Relaxed structures: P-3m1 MgBr2(0001) on Fm-3m Rb2S(111)

9 cells of MgBr2(0001) on 4 of Rb2S(111), with [1-210] along [10-1]; the film is strained by −4.9% and −4.9% in the plane and +3.5% along its normal. The learned potential PET-MAD placed the film on the substrate, for up to three pairs of terminations. DFT then relaxed up to 6 Å on each side of the interface, with the rest of the substrate held and the rest of the film rigid, and the same atoms of each slab alone.

The interface (54 Br, 27 Mg, 40 Rb and 20 S atoms), relaxed in r2SCAN+rVV10:
141
Lattice="10.9133 0 0 -5.4566 9.4512 0 0 0 53.76" pbc="T T F"
Rb 2.728 1.582 7.165
Rb 8.185 1.582 7.165
Rb 0 6.307 7.165
Rb 5.457 6.307 7.165
S 0.002 3.163 8.33
S 5.458 3.163 8.33
S -2.727 7.889 8.33
S 2.73 7.889 8.33
Rb 0.002 0.004 9.488
Rb 5.458 0.004 9.488
Rb -2.727 4.73 9.488
Rb 2.73 4.73 9.488
Rb 0 3.15 11.711
Rb 5.457 3.15 11.711
Rb -2.728 7.876 11.711
Rb 2.728 7.876 11.711
S 0 0 12.825
S 5.457 0 12.825
S -2.728 4.726 12.825
S 2.728 4.726 12.825
Rb 2.728 1.575 13.939
Rb 8.185 1.575 13.939
Rb 0 6.301 13.939
Rb 5.457 6.301 13.939
Rb 0 0 16.166
Rb 5.457 0 16.166
Rb -2.728 4.726 16.166
Rb 2.728 4.726 16.166
S 2.728 1.575 17.28
S 8.185 1.575 17.28
S 0 6.301 17.28
S 5.457 6.301 17.28
Rb 0 3.15 18.394
Rb 5.457 3.15 18.394
Rb -2.728 7.876 18.394
Rb 2.728 7.876 18.394
Rb 2.728 1.575 20.622
Rb 8.185 1.575 20.622
Rb 0 6.301 20.622
Rb 5.457 6.301 20.622
S 0 3.15 21.735
S 5.457 3.15 21.735
S -2.728 7.876 21.735
S 2.728 7.876 21.735
Rb 2.734 4.726 22.863
Rb 8.181 4.727 22.864
Rb 0 9.449 22.874
Rb 5.457 9.444 22.864
Rb 0.002 3.136 25.071
Rb 5.461 3.137 25.087
Rb -2.732 7.867 25.093
Rb 2.737 7.868 25.091
S 2.738 4.714 26.215
S 8.181 4.714 26.219
S 0.003 9.44 26.237
S 5.458 9.435 26.225
Rb 2.712 1.579 27.3
Rb 8.206 1.579 27.311
Rb 0.005 6.261 27.269
Rb 5.456 6.28 27.366
Br -0.035 0.862 30.584
Br 3.617 0.855 30.638
Br 7.224 0.855 30.636
Br -1.857 4.019 30.585
Br 1.786 4.018 30.585
Br 5.421 4.011 30.591
Br -3.667 7.169 30.599
Br -0.036 7.182 30.646
Br 3.596 7.169 30.597
Mg -0.036 2.964 32.147
Mg 3.595 2.973 32.169
Mg 7.247 2.973 32.169
Mg -1.859 6.104 32.178
Mg 1.788 6.104 32.177
Mg 5.421 6.115 32.159
Mg -3.686 9.271 32.174
Mg -0.035 9.268 32.229
Mg 3.614 9.271 32.172
Br 1.778 1.92 33.736
Br 5.421 1.933 33.749
Br 9.063 1.919 33.736
Br -0.035 5.058 33.738
Br 3.607 5.067 33.737
Br 7.234 5.067 33.736
Br 5.42 8.211 33.737
Br -1.868 8.209 33.752
Br 1.798 8.209 33.751
Br -0.036 0.864 37.054
Br 3.602 0.864 37.054
Br 7.239 0.864 37.054
Br -1.855 4.014 37.054
Br 1.783 4.014 37.054
Br 5.421 4.014 37.054
Br -3.674 7.165 37.054
Br -0.036 7.165 37.054
Br 3.602 7.165 37.054
Mg -0.036 2.965 38.616
Mg 3.602 2.965 38.616
Mg 7.239 2.965 38.616
Mg -1.855 6.115 38.616
Mg 1.783 6.115 38.616
Mg 5.421 6.115 38.616
Mg -3.674 9.265 38.616
Mg -0.036 9.265 38.616
Mg 3.602 9.265 38.616
Br 1.783 1.915 40.177
Br 5.421 1.915 40.177
Br 9.059 1.915 40.177
Br -0.036 5.065 40.177
Br 3.602 5.065 40.177
Br 7.24 5.065 40.177
Br -1.854 8.215 40.177
Br 1.783 8.215 40.177
Br 5.421 8.215 40.177
Br -0.034 0.862 43.493
Br 3.604 0.862 43.493
Br 7.242 0.862 43.493
Br -1.853 4.013 43.493
Br 1.785 4.013 43.493
Br 5.423 4.013 43.493
Br -3.672 7.163 43.493
Br -0.034 7.163 43.493
Br 3.604 7.163 43.493
Mg -0.035 2.961 45.056
Mg 3.603 2.961 45.056
Mg 7.241 2.961 45.056
Mg -1.854 6.111 45.056
Mg 1.784 6.111 45.056
Mg 5.422 6.111 45.056
Mg -3.672 9.261 45.056
Mg -0.035 9.261 45.056
Mg 3.603 9.261 45.056
Br 1.785 1.913 46.626
Br 5.423 1.913 46.626
Br 9.061 1.913 46.626
Br -0.034 5.063 46.626
Br 3.604 5.063 46.626
Br 7.242 5.063 46.626
Br -1.852 8.214 46.626
Br 1.785 8.214 46.626
Br 5.423 8.214 46.626

The strained slab of P-3m1 MgBr2(0001) alone (54 Br and 27 Mg atoms), relaxed in r2SCAN+rVV10:
81
Lattice="10.9133 0 0 -5.4566 9.4512 0 0 0 30.24" pbc="T T F"
Br -0.036 0.854 7.12
Br 3.599 0.855 7.121
Br 7.239 0.854 7.119
Br -1.855 4.004 7.119
Br 1.783 4.005 7.118
Br 5.42 4.004 7.118
Br -3.675 7.156 7.12
Br -0.036 7.154 7.119
Br 3.601 7.155 7.118
Mg -0.038 2.957 8.686
Mg 3.6 2.957 8.687
Mg 7.237 2.956 8.687
Mg -1.857 6.106 8.687
Mg 1.78 6.107 8.688
Mg 5.418 6.107 8.686
Mg -3.677 9.257 8.69
Mg -0.038 9.256 8.69
Mg 3.599 9.257 8.686
Br 1.781 1.905 10.247
Br 5.42 1.904 10.249
Br 9.059 1.905 10.247
Br -0.037 5.055 10.248
Br 3.6 5.056 10.248
Br 7.239 5.055 10.246
Br 5.418 8.205 10.247
Br -1.856 8.205 10.25
Br 1.782 8.205 10.251
Br -0.037 0.852 13.55
Br 3.601 0.852 13.55
Br 7.238 0.852 13.55
Br -1.856 4.002 13.55
Br 1.782 4.002 13.55
Br 5.419 4.002 13.55
Br -3.675 7.153 13.55
Br -0.037 7.153 13.55
Br 3.601 7.153 13.55
Mg -0.037 2.953 15.112
Mg 3.601 2.953 15.112
Mg 7.238 2.953 15.112
Mg -1.856 6.103 15.112
Mg 1.782 6.103 15.112
Mg 5.419 6.103 15.112
Mg -3.675 9.253 15.112
Mg -0.037 9.253 15.112
Mg 3.601 9.253 15.112
Br 1.782 1.903 16.673
Br 5.42 1.903 16.673
Br 9.058 1.903 16.673
Br -0.037 5.053 16.673
Br 3.601 5.053 16.673
Br 7.239 5.053 16.673
Br -1.856 8.203 16.673
Br 1.782 8.203 16.673
Br 5.42 8.203 16.673
Br -0.035 0.85 19.989
Br 3.603 0.85 19.989
Br 7.24 0.85 19.989
Br -1.854 4.001 19.989
Br 1.784 4.001 19.989
Br 5.422 4.001 19.989
Br -3.673 7.151 19.989
Br -0.035 7.151 19.989
Br 3.603 7.151 19.989
Mg -0.036 2.949 21.552
Mg 3.602 2.949 21.552
Mg 7.24 2.949 21.552
Mg -1.855 6.099 21.552
Mg 1.783 6.099 21.552
Mg 5.421 6.099 21.552
Mg -3.674 9.249 21.552
Mg -0.036 9.249 21.552
Mg 3.602 9.249 21.552
Br 1.784 1.901 23.122
Br 5.422 1.901 23.122
Br 9.06 1.901 23.122
Br -0.035 5.051 23.122
Br 3.603 5.051 23.122
Br 7.241 5.051 23.122
Br -1.854 8.202 23.122
Br 1.784 8.202 23.122
Br 5.422 8.202 23.122
